Relaxed structures from a DFT study of interstitial H near the interface of amorphous Al2O3 on amorphous InGa3Zn2O8

They can include metastable forms and reference structures, such as a clean host or a free molecule. Learned potentials proposed many of the starting structures, and made any amorphous part.

A periodic cell (Al104Ga60HIn20O316Zn40, charge +1), relaxed in HSE06:
541
Lattice="11 11 0 -11 11 0 0 0 25.3497" pbc="T T T"
Ga -2.632 3.943 0.227
O -3.136 9.37 0.217
O 7.862 9.37 0.227
Ga -2.634 14.939 0.222
O 0.274 9.907 0.271
O 0.277 20.911 0.287
In 2.529 3.902 0.406
In 2.531 14.897 0.4
O -5.394 7.195 0.697
O 5.6 7.198 0.694
Zn -3.466 11.314 0.695
Zn 7.524 11.311 0.7
Zn -7.409 11.681 0.668
Zn 3.591 11.678 0.667
Ga -1.419 9.088 0.917
Ga -5.463 16.245 0.946
Ga 5.538 16.24 0.947
Ga -1.421 20.092 0.931
Ga 3.442 7.341 0.978
Ga 3.442 18.335 0.977
O -2.052 5.496 1.146
O 3.681 5.471 1.121
O -2.053 16.491 1.142
O 3.682 16.467 1.115
In -0.023 6.197 1.226
O 1.512 7.723 1.17
O -5.212 14.192 1.193
O 5.791 14.185 1.201
In -0.023 17.195 1.238
O 1.514 18.721 1.177
O -2.027 2.863 1.606
O -2.019 13.856 1.593
O 0.34 1.005 1.743
Zn -0.08 2.889 1.657
O -7.723 10.126 1.744
O 3.282 10.118 1.739
O 0.342 11.998 1.733
O -8.03 13.304 1.665
O 2.972 13.302 1.666
Zn -0.071 13.885 1.651
Zn -9.564 9.69 1.895
Zn 1.437 9.695 1.881
O -2.027 10.544 2.137
O 8.972 10.545 2.149
O 6.27 11.35 2.194
O -4.728 11.355 2.184
O 0.744 4.488 2.329
O -1.131 7.802 2.314
O 0.737 15.483 2.34
O -1.133 18.8 2.326
Ga -4.965 13.099 2.608
Ga 6.033 13.094 2.618
O -7.073 7.815 2.747
O -5.023 5.512 2.783
Zn -2.698 6.409 2.77
O 3.928 7.817 2.754
O -5.021 16.518 2.783
Zn -2.703 17.412 2.763
O -3.759 7.996 3.097
O 7.24 7.999 3.1
Ga -0.716 11.388 3.122
Ga 10.283 11.391 3.131
Zn -2.336 3.659 3.291
Ga -5.393 7.287 3.318
Ga 5.607 7.29 3.332
Zn -2.32 14.663 3.274
Ga -8.189 13.017 3.446
Ga 2.818 13.015 3.448
Ga -7.157 9.883 3.454
Ga 3.849 9.873 3.451
In -3.724 10.003 3.455
In 7.278 10.005 3.47
O 0.367 9.844 3.583
O 0.361 20.84 3.591
O -6.361 13.544 3.846
O 0.936 6.733 3.881
Ga -0.298 8.087 3.948
O -3.729 13.445 3.933
O 4.641 13.539 3.861
Zn -6.242 15.581 3.898
Zn 4.765 15.575 3.908
O 0.931 17.727 3.889
O 7.263 13.429 3.953
Ga -0.304 19.082 3.962
Ga 1.248 4.823 4.068
O -8.14 11.36 4.141
O 2.869 11.354 4.13
Ga 1.247 15.817 4.076
O -1.017 1.823 4.296
O -2.331 5.23 4.312
Zn 2.789 7.137 4.289
O -1.011 12.825 4.285
O -2.317 16.232 4.3
Zn 2.787 18.132 4.271
O -5.589 9.743 4.384
O 5.412 9.745 4.392
O 1.746 2.959 4.562
O 1.751 13.949 4.57
O 3.088 5.212 4.666
O 3.088 16.208 4.669
O -8.06 8.91 5
O 2.95 8.912 5.014
O -2.409 10.665 4.951
O 8.591 10.657 4.973
O -5.873 7.2 5.142
Zn -9.413 10.333 5.111
Zn 1.598 10.336 5.103
O 5.135 7.205 5.156
Ga -2.716 12.508 5.202
Ga 8.283 12.5 5.227
O -0.988 8.02 5.616
Ga 5.454 13.441 5.57
Ga -5.55 13.451 5.553
O 5.875 15.247 5.627
O -5.119 15.252 5.616
O -0.986 19.011 5.635
O 0.5 4.695 5.807
O 0.504 15.682 5.814
Zn -0.331 2.915 5.864
Ga -6.411 8.823 5.95
Zn -0.32 13.898 5.864
Ga 4.603 8.835 5.966
O -4.386 12.155 6.105
O 6.619 12.151 6.143
In -3.226 4.968 6.208
In -3.212 15.962 6.189
Zn 4.788 5.851 6.426
Zn 4.769 16.855 6.42
O -2.27 2.84 6.513
In 2.416 3.864 6.503
O -2.271 13.839 6.5
In 2.422 14.852 6.507
Zn -0.282 6.334 6.57
Zn -0.279 17.318 6.577
In 9.076 9.543 6.713
In -1.917 9.558 6.69
O 0.598 10.294 6.697
O -6.987 13.43 6.724
O 4.019 13.425 6.748
O 0.566 21.283 6.696
O -6.496 10.413 6.972
O 4.513 10.415 7.001
O 7.057 9.149 7.236
O -3.935 9.165 7.234
Ga -4.73 10.804 7.341
O 0.932 2.476 7.446
Ga 6.282 10.798 7.394
O -1.841 5.719 7.465
O 1.308 7.051 7.456
O 0.94 13.468 7.454
O -1.834 16.691 7.463
O 1.302 18.04 7.468
O 3.604 5.069 7.74
O -4.724 5.987 7.658
Zn -9.531 11.606 7.739
Zn 1.506 11.603 7.749
O 3.598 16.067 7.749
O -4.7 16.967 7.665
O -6.806 8.011 7.758
O 4.212 8.011 7.78
Ga 0.856 8.747 7.763
Ga 0.83 19.733 7.765
O -2.142 11.241 8.081
O 8.815 11.225 8.107
O -0.899 8.814 8.425
Ga -6.603 12.892 8.428
Ga 4.408 12.903 8.46
In -2.988 13.186 8.472
In 8.003 13.191 8.49
O -0.909 19.799 8.464
Ga -7.171 9.744 8.639
Zn 2.841 6.679 8.688
Ga 3.848 9.743 8.672
O -4.918 12.137 8.677
O 6.085 12.143 8.717
Zn 2.821 17.671 8.707
In -4.856 7.804 8.765
In 6.164 7.791 8.782
O -8.982 9.464 8.912
O 2.031 9.467 8.935
O -7.895 11.702 8.862
O 3.117 11.712 8.895
Ga 5.404 15.809 8.944
Ga -5.568 15.797 8.952
O -3.918 3.964 9.065
O -3.897 14.949 9.116
Ga 0.341 2.725 9.214
Zn -2.248 5.091 9.223
Ga 0.347 13.706 9.219
Zn -2.272 16.128 9.228
O -1.379 3.198 9.539
O -1.372 14.193 9.547
O -5.578 9.661 9.634
O 5.463 9.669 9.638
O -6.541 14.261 9.645
O 0.218 0.861 9.695
O 0.232 11.846 9.71
O 4.439 14.277 9.672
Ga -1.518 7.855 9.844
Ga -1.43 10.916 9.795
Ga 9.553 10.937 9.812
O 1.577 3.929 9.863
O -3.241 7.282 9.941
O 1.555 14.914 9.903
Ga -1.506 18.88 9.927
O -6.157 6.281 9.973
O 4.879 6.265 9.977
O -3.224 18.271 9.968
Zn -9.13 10.997 10.326
O -0.949 6.203 10.353
Zn 1.898 11.009 10.361
O -0.979 17.193 10.42
Zn -4.757 11.217 10.526
O -2.839 11.969 10.539
O 2.113 6.868 10.626
Zn 6.25 11.226 10.582
O 8.181 12.006 10.583
O 2.048 17.849 10.65
Ga 3.058 3.319 10.828
O -1.216 9.404 10.942
Ga 3.047 14.312 10.869
O -1.221 20.459 10.985
In 0.71 5.377 11.196
In 0.678 16.332 11.245
O -8.103 9.762 11.34
O 2.985 9.796 11.35
O -8.59 12.72 11.504
O 2.382 12.729 11.578
In -1.893 13.585 11.624
In -1.87 2.597 11.678
Zn -3.212 6.286 11.7
Ga 4.479 6.322 11.773
Zn -3.12 17.292 11.768
Ga 4.43 17.379 11.763
Ga 2.258 8.24 11.87
Ga 2.144 19.23 11.889
O 3.597 4.62 12.04
O -0.041 3.527 12.082
O -2.836 4.447 12.136
O -5.752 11.922 12.076
O 5.287 12.027 12.082
O -0.024 14.4 12.141
O 3.541 15.662 12.056
O -2.768 15.425 12.212
O 6.108 6.866 12.44
O -4.932 6.995 12.394
Zn -7.433 11.13 12.505
Zn 3.606 11.201 12.534
Ga -1.052 8.919 12.75
O -0.869 11.898 12.679
O -0.737 1.055 12.807
Ga 1.034 1.54 12.785
Ga 0.919 12.468 12.805
Ga -1.151 20.102 12.844
O -2.465 7.751 12.941
O 3.535 7.435 12.98
O 0.688 8.244 12.962
O 3.475 18.461 12.971
O -2.497 18.841 12.971
O 0.586 19.257 12.986
O 0.706 5.609 13.296
O 0.545 16.559 13.341
Ga -4.964 12.879 13.372
Ga 6.187 12.858 13.409
O -3.122 12.96 13.443
Ga 6.751 8.238 13.541
O -9.095 11.046 13.524
O 1.895 11.018 13.519
Ga -4.159 8.244 13.565
O 8.028 13.116 13.622
O -5.008 14.671 13.735
O 6.001 14.669 13.7
Al 0.151 4.046 13.849
Al -3.17 4.093 13.832
Zn 4.094 4.161 13.797
O 6.583 10.03 13.787
Zn 4.161 15.186 13.773
O -4.041 10.147 13.851
Al 0.092 14.958 13.911
Al -3.169 15.056 13.882
O 1.38 2.783 14.038
Ga -2.211 11.389 13.982
O 1.168 13.593 14.191
Al 0.765 7.017 14.276
O -1.253 9.849 14.34
Al 0.656 18.01 14.278
O 9.734 10.023 14.432
O -1.465 4.051 14.602
Ga 9.445 11.943 14.571
O -1.504 14.773 14.686
O -3.494 5.622 14.786
Al -7.272 7.52 14.803
Al 3.788 7.502 14.827
O -3.443 16.588 14.821
O 4.245 5.708 15.045
O 4.228 16.745 15.027
O 5.811 7.61 15.104
O -5.173 7.668 15.07
O -7.594 9.325 15.078
O 3.4 9.3 15.106
O -5.505 12.368 15.127
O 5.536 12.365 15.121
Al -8.976 10.488 15.159
Al 2.056 10.496 15.162
O 2.086 17.811 15.231
O 2.142 6.814 15.285
O -0.609 7.254 15.323
Al 6.499 10.844 15.318
Al -4.521 10.906 15.398
O -0.675 18.282 15.364
O 3.328 3.447 15.525
O 3.323 14.459 15.498
Al -5.098 5.823 15.634
Al -5.076 16.791 15.634
Al -2.182 6.472 15.708
Al 1.5 2.52 15.818
Al -2.249 17.542 15.816
O -0.437 1.924 15.86
O 0.86 4.306 15.866
Al 2.562 5.138 15.879
Al -0.981 8.955 15.928
O -2.876 11.408 15.874
O 8.091 11.385 15.907
Al 1.656 13.565 15.909
O 0.849 15.304 15.87
Al 2.545 16.175 15.869
Al -1.012 20.013 15.937
H -0.496 12.147 15.988
O -2.665 8.203 16.083
O 0.685 9.731 16.05
O -8.668 11.971 16.05
O 2.405 11.967 16.075
O -2.701 19.273 16.12
O 0.708 20.666 16.054
Al -6.174 13.73 16.191
Al 4.851 13.71 16.167
Al -1.146 3.57 16.384
O -0.19 12.936 16.434
O -5.229 9.796 16.5
O 5.775 9.814 16.522
Al -1.105 14.623 16.487
O -5.105 15.131 16.509
O 5.863 15.152 16.477
Al -4.335 8.226 16.737
Al -6.898 9.357 16.731
Al 4.115 9.36 16.748
Al 6.625 8.237 16.761
O -1.958 5.19 16.931
O -2.841 2.88 16.964
O -6.914 7.646 16.982
O 4.137 7.647 17.024
O -2.782 13.887 17.03
O -1.921 16.206 16.962
O -4.264 6.402 17.174
O -4.191 17.389 17.166
Al -3.619 4.43 17.366
Al -3.59 15.432 17.401
Al -2.92 12.218 17.488
Al 8.061 12.214 17.477
O 2.662 5.312 17.618
O -8.039 10.214 17.632
O 2.655 16.338 17.607
O 2.966 10.198 17.657
O -6.599 12.963 17.672
O 4.449 12.96 17.668
O 1.637 2.592 17.767
Al 1.217 9.647 17.787
O 1.769 13.649 17.827
Al 1.207 20.646 17.786
Al -8.228 12.043 17.918
Al 2.821 12.041 17.946
O -0.7 9.133 18.119
O -0.698 20.144 18.14
O -0.583 3.492 18.19
Al 2.953 6.987 18.15
O 1.494 7.969 18.209
Al 2.951 17.998 18.166
O -4.367 11.614 18.291
O 6.651 11.612 18.343
O -0.522 14.551 18.271
O 1.507 18.991 18.259
Al 1.281 4.354 18.351
Al 1.317 15.376 18.414
Al 0.027 1.831 18.538
O 6.925 8.541 18.486
O -4.054 8.559 18.458
O -1.527 11.825 18.485
O 9.474 11.838 18.474
Al 0.061 12.839 18.468
O 0.214 5.75 18.581
O -9.993 11.246 18.584
O 1.021 11.252 18.571
O 0.248 16.785 18.636
Al -3.652 6.851 18.934
Al -1.441 5.084 18.952
Al -0.148 7.455 18.951
Al -1.406 16.109 19.001
Al -3.642 17.853 18.959
Al -0.137 18.482 18.991
O -3.398 4.81 19.079
O -1.907 6.887 19.072
O -3.376 15.819 19.109
O -1.896 17.902 19.099
Al -5.762 12.567 19.213
Al 5.269 12.563 19.221
Al -1.432 10.269 19.346
Al -4.521 10.072 19.402
Al 6.481 10.069 19.421
Al 9.567 10.281 19.353
O -6.187 9.372 19.629
O 4.814 9.376 19.647
O -7.497 11.946 19.665
O 3.535 11.947 19.672
O 3.555 6.815 19.778
O 3.575 17.811 19.784
O 1.972 4.271 20.076
O -4.931 6.464 20.102
O 6.052 6.453 20.093
O -4.931 13.928 20.124
O 6.08 13.93 20.138
O 1.998 15.292 20.116
O 0.577 1.928 20.245
O -2.926 10.102 20.215
O 8.08 10.094 20.227
O 0.595 12.934 20.219
Al -9.912 11.183 20.481
Al 1.08 11.192 20.469
Al -4.763 15.716 20.538
Al 6.246 15.719 20.536
Al -5.99 7.858 20.633
Al 5.004 7.853 20.629
O -8.808 9.765 20.592
O 2.188 9.77 20.583
O -5.163 11.482 20.602
O 5.846 11.481 20.635
O -1.12 4.723 20.671
O 0.289 7.515 20.667
Al -7.132 10.475 20.669
Al 3.868 10.475 20.679
O -1.112 15.742 20.714
O 0.286 18.526 20.712
Al 3.036 5.516 20.826
O -0.455 10.354 20.771
O -0.456 21.361 20.781
Al 3.057 16.532 20.862
Al 1.398 3.057 21.253
Al 1.408 14.049 21.253
O 4.46 4.609 21.385
O 4.479 15.614 21.403
Al 0.14 5.849 21.53
Al 1.82 8.175 21.528
Al -4.323 12.833 21.48
Al 6.687 12.839 21.488
O -4.65 8.646 21.569
O 6.357 8.624 21.572
Al 0.156 16.851 21.571
Al 1.822 19.183 21.552
O 1.894 6.273 21.927
O -7.307 8.241 21.876
O 3.685 8.233 21.872
Al -3.284 9.606 21.882
Al 7.718 9.592 21.892
O -3.715 4.893 22.036
O -2.653 13.373 21.971
O 8.358 13.364 21.985
O -3.724 15.899 22.04
O 1.911 17.292 21.956
Al -2.024 4.241 22.152
Al -2.041 15.235 22.159
O -9.893 11.435 22.271
O 1.101 11.439 22.264
O -8.225 13.471 22.256
O 2.788 13.458 22.252
O 0.495 4.002 22.395
O 0.529 15.006 22.406
O 4.011 10.948 22.475
O -6.984 10.959 22.466
Al -0.275 10.204 22.586
Al -0.274 21.204 22.596
O -1.804 9.08 22.71
Al -6.774 14.401 22.658
Al 4.236 14.389 22.659
O -1.798 20.073 22.718
O -1.13 6.057 22.755
O -3.796 11.131 22.833
O -5.286 13.465 22.836
O 5.723 13.455 22.848
O -1.111 17.047 22.805
O 7.214 11.111 22.856
O 0.911 8.855 23.029
Al -8.42 11.842 23.04
Al 2.576 11.835 23.038
O 0.917 19.865 23.049
Al -4.343 5.783 23.442
O -5.905 6.428 23.401
O 5.086 6.421 23.399
Al -4.348 16.791 23.445
Al -1.67 7.495 23.537
Al -6.705 7.94 23.479
Al 4.292 7.937 23.474
Al -5.526 10.829 23.506
Al 5.476 10.829 23.508
Al -2.461 12.394 23.463
Al 8.536 12.373 23.469
Al -1.667 18.495 23.556
O -0.965 11.497 23.866
O 10.04 11.492 23.875
O -1.673 14.768 23.942
O -1.672 3.798 23.95
O -3.339 7.13 24.023
O -3.342 18.134 24.028
Al 0.092 3.979 24.072
O -5.528 9.168 24.125
O 5.469 9.164 24.123
Al 0.092 14.983 24.072
O -6.885 14.496 24.415
O 4.119 14.489 24.417
O -8.033 8.042 24.634
O 2.964 8.039 24.629
O -8.844 11.562 24.689
O 2.155 11.558 24.687
O -4.306 4.601 24.831
Al 1.131 8.406 24.772
Al -5.234 13.601 24.764
Al 5.773 13.596 24.771
O -4.303 15.606 24.829
Al 1.132 19.412 24.787
O -5.827 11.873 24.892
O 5.181 11.867 24.901
O -3.418 12.92 24.863
O 7.59 12.918 24.87
O 0.977 5.162 25.007
O -0.653 7.718 24.975
Al -4.348 8.203 25.048
O 0.973 16.16 25.02
O -0.654 18.726 24.994
O 0.566 2.604 25.07
Al 6.649 8.209 25.053
O 0.572 13.605 25.066
Al 0.449 0.763 25.226
Al 0.447 11.762 25.216
